Relaxed structures: P4/mbm V3B2(201) on Pnma CaSnO3(001)

1 cell of V3B2(201) on 1 of CaSnO3(001), with [010] along [100]; the film is strained by −0.3% and −4.8% in the plane and +1.1% along its normal. The learned potential PET-MAD placed the film on the substrate, for up to three pairs of terminations. DFT then relaxed up to 6 Å on each side of the interface, with the rest of the substrate held and the rest of the film rigid, and the same atoms of each slab alone.

The interface (24 B, 14 Ca, 42 O, 14 Sn and 36 V atoms), relaxed in r2SCAN+rVV10:
130
Lattice="5.6828 0 0 0 7.8854 0 0 0 44.8" pbc="T T F"
O 1.856 0.077 6.954
O 1.857 3.865 6.955
O 5.346 5.914 7.169
Ca 2.968 5.916 7.435
Ca 2.935 1.973 7.704
Sn 0.146 4.022 7.899
Sn 0.145 7.806 7.896
O 5.314 1.972 7.965
O 3.999 4.301 8.882
O 4.001 7.527 8.882
O 1.009 4.285 9.694
O 1.01 7.541 9.693
O 2.567 1.97 9.976
Sn 2.828 3.944 10.568
Ca 5.336 5.914 10.581
Sn 2.829 7.883 10.568
Ca 0.265 1.972 10.663
O 3.052 5.915 11.142
O 4.504 0.44 11.694
O 4.503 3.503 11.695
O 1.7 0.425 12.262
O 1.7 3.517 12.262
O 0.218 5.914 12.779
Sn 0 0 13.349
Ca 3.147 1.971 13.272
Sn 0 3.943 13.349
Ca 2.535 5.914 13.426
O 5.465 1.971 13.919
O 3.982 4.368 14.436
O 3.982 7.46 14.436
O 1.141 4.368 15.017
O 1.141 7.46 15.017
O 2.624 1.971 15.534
Ca 5.377 5.914 16.027
Sn 2.841 0 16.104
Sn 2.841 3.943 16.104
Ca 0.306 1.971 16.181
O 3.059 5.914 16.674
O 4.542 0.425 17.191
O 4.542 3.517 17.191
O 1.7 0.425 17.772
O 1.7 3.517 17.772
O 0.218 5.914 18.289
Ca 3.147 1.971 18.782
Sn 0 0 18.859
Sn 0 3.943 18.859
Ca 2.535 5.914 18.936
O 5.465 1.971 19.429
O 3.982 4.368 19.946
O 3.982 7.46 19.946
O 1.122 4.34 20.532
O 1.132 7.447 20.498
O 2.622 1.974 21.034
Ca 5.347 5.901 21.452
Sn 2.82 0.015 21.574
Sn 2.828 3.921 21.605
Ca 0.237 1.989 21.762
O 3.031 5.915 22.041
O 4.442 0.402 22.844
O 4.45 3.531 22.831
O 1.612 0.426 23.174
O 1.653 3.536 23.288
O 0.105 5.876 23.649
Ca 3.052 1.909 24.238
Ca 2.516 5.918 24.174
Sn 0.024 7.803 24.449
Sn 0.001 4.033 24.504
O 5.212 2.045 24.97
O 3.594 4.572 25.73
O 3.217 7.459 25.709
B 0.886 5.653 26.72
B 2.318 1.778 26.815
V 0.187 2.064 26.795
V 2.026 3.862 26.82
V 1.368 7.754 26.814
V 3.073 6.026 27.064
V 3.965 0.384 27.398
V 4.904 4.349 27.363
B 5.324 6.479 27.529
B 3.661 2.48 27.567
B 0.81 3.517 28.677
B 2.431 7.472 28.735
V 2.032 1.738 28.921
V 1.214 5.678 28.911
V 0.205 0.051 29.128
V 3.037 3.972 29.142
V 4.872 2.251 29.441
V 4.081 6.196 29.45
B 3.684 0.438 29.633
B 5.254 4.373 29.604
B 0.83 1.472 30.796
B 2.422 5.416 30.789
V 1.212 3.604 30.961
V 2.041 7.546 30.963
V 3.049 1.899 31.247
V 0.206 5.838 31.244
V 4.882 0.183 31.543
V 4.055 4.125 31.543
B 5.256 2.313 31.704
B 3.676 6.256 31.708
B 2.419 3.349 32.882
B 0.831 7.293 32.881
V 1.219 1.539 33.044
V 2.029 5.482 33.045
V 0.206 3.771 33.333
V 3.043 7.714 33.334
V 4.062 2.062 33.624
V 4.869 6.005 33.623
B 5.264 0.252 33.793
B 3.668 4.195 33.793
B 2.419 1.284 34.949
B 0.83 5.227 34.948
V 2.022 3.418 35.135
V 1.227 7.36 35.135
V 0.208 1.688 35.446
V 3.041 5.632 35.447
V 4.881 3.92 35.673
V 4.05 7.863 35.673
B 3.664 2.137 35.863
B 5.269 6.079 35.864
V 2.087 1.316 37.126
V 1.163 5.258 37.126
B 0.842 3.128 37.161
B 2.408 7.071 37.161
V 3.083 3.569 37.56
V 0.166 7.512 37.56
V 4.811 1.835 37.686
V 4.119 5.777 37.687
B 3.69 0.039 37.899
B 5.245 3.983 37.9

The strained slab of P4/mbm V3B2(201) alone (24 B and 36 V atoms), relaxed in r2SCAN+rVV10:
60
Lattice="5.6828 0 0 0 7.8854 0 0 0 25.6" pbc="T T F"
B 2.428 1.635 7.171
B 0.836 5.578 7.171
V 1.974 3.799 7.379
V 1.29 7.742 7.379
V 0.238 2.065 7.507
V 3.025 6.008 7.507
B 3.692 2.515 7.891
B 5.255 6.457 7.891
V 4.022 0.364 7.958
V 4.924 4.307 7.958
B 0.83 3.498 9.213
B 2.434 7.441 9.213
V 2.045 1.709 9.403
V 1.219 5.652 9.403
V 0.214 0.001 9.636
V 3.049 3.943 9.636
V 4.873 2.216 9.944
V 4.073 6.159 9.944
B 3.681 0.409 10.136
B 5.265 4.351 10.136
B 0.835 1.443 11.291
B 2.428 5.385 11.291
V 1.22 3.574 11.456
V 2.043 7.517 11.456
V 3.05 1.867 11.753
V 0.214 5.81 11.753
V 4.89 0.15 12.04
V 4.056 4.093 12.04
B 5.265 2.283 12.21
B 3.682 6.226 12.21
B 2.426 3.321 13.385
B 0.838 7.264 13.384
V 1.227 1.51 13.547
V 2.037 5.453 13.547
V 0.213 3.742 13.836
V 3.05 7.685 13.837
V 4.069 2.033 14.127
V 4.876 5.976 14.126
B 5.271 0.223 14.295
B 3.675 4.166 14.296
B 2.426 1.256 15.451
B 0.837 5.198 15.451
V 2.03 3.389 15.637
V 1.235 7.332 15.638
V 0.215 1.66 15.948
V 3.048 5.603 15.949
V 4.889 3.891 16.175
V 4.057 7.834 16.175
B 3.671 2.108 16.366
B 5.276 6.05 16.366
V 2.095 1.288 17.628
V 1.171 5.23 17.628
B 0.849 3.1 17.664
B 2.416 7.042 17.663
V 3.091 3.54 18.063
V 0.174 7.483 18.063
V 4.818 1.806 18.189
V 4.126 5.748 18.189
B 3.698 0.01 18.401
B 5.253 3.954 18.402
